Relaxed crystal structures

ThNi3Al2 (Cmmm), relaxed in r2SCAN+rVV10:
{"group": "Cmmm", "cell": {"a": 5.177, "b": 8.631, "c": 4.099}, "sites": [["Th", "2a", 0, 0, 0], ["Ni", "2c", 0.5, 0, 0.5], ["Ni", "4i", 0, 0.3298, 0], ["Al", "4f", 0.25, 0.25, 0.5]]}

ThPd2Al3 (P6/mmm), relaxed in r2SCAN+rVV10:
{"group": "P6/mmm", "cell": {"a": 5.43, "c": 4.225}, "sites": [["Th", "1a", 0, 0, 0], ["Pd", "2c", "1/3", "2/3", 0], ["Al", "3g", 0.5, 0, 0.5]]}

La2ThBi3 (I4/mmm), relaxed in r2SCAN+rVV10:
{"group": "I4/mmm", "cell": {"a": 4.638, "c": 19.672}, "sites": [["Th", "2a", 0, 0, 0], ["La", "4e", 0, 0, 0.3321], ["Bi", "2b", 0, 0, 0.5], ["Bi", "4e", 0, 0, 0.1643]]}

La2ThTe3 (I4/mmm), relaxed in r2SCAN+rVV10:
{"group": "I4/mmm", "cell": {"a": 4.525, "c": 19.196}, "sites": [["Th", "2a", 0, 0, 0], ["La", "4e", 0, 0, 0.3348], ["Te", "2b", 0, 0, 0.5], ["Te", "4e", 0, 0, 0.1663]]}

La2ThBi3 (Immm), relaxed in r2SCAN+rVV10:
{"group": "Immm", "cell": {"a": 4.636, "b": 13.931, "c": 6.555}, "sites": [["Th", "2a", 0, 0, 0], ["La", "4g", 0, 0.3321, 0], ["Bi", "2c", 0.5, 0.5, 0], ["Bi", "4h", 0, 0.3372, 0.5]]}

La2ThTe3 (Immm), relaxed in r2SCAN+rVV10:
{"group": "Immm", "cell": {"a": 4.512, "b": 13.609, "c": 6.4}, "sites": [["Th", "2a", 0, 0, 0], ["La", "4g", 0, 0.3315, 0], ["Te", "2c", 0.5, 0.5, 0], ["Te", "4h", 0, 0.3364, 0.5]]}

Y2ThTe3 (Immm), relaxed in r2SCAN+rVV10:
{"group": "Immm", "cell": {"a": 4.227, "b": 13.59, "c": 6.204}, "sites": [["Th", "2a", 0, 0, 0], ["Y", "4g", 0, 0.3408, 0], ["Te", "2c", 0.5, 0.5, 0], ["Te", "4h", 0, 0.3237, 0.5]]}

Y2ThTe3 (P-6m2), relaxed in r2SCAN+rVV10:
{"group": "P-6m2", "cell": {"a": 4.161, "c": 12.001}, "sites": [["Th", "1a", 0, 0, 0], ["Y", "2g", 0, 0, 0.34], ["Te", "2h", "1/3", "2/3", 0.1786], ["Te", "1f", "2/3", "1/3", 0.5]]}
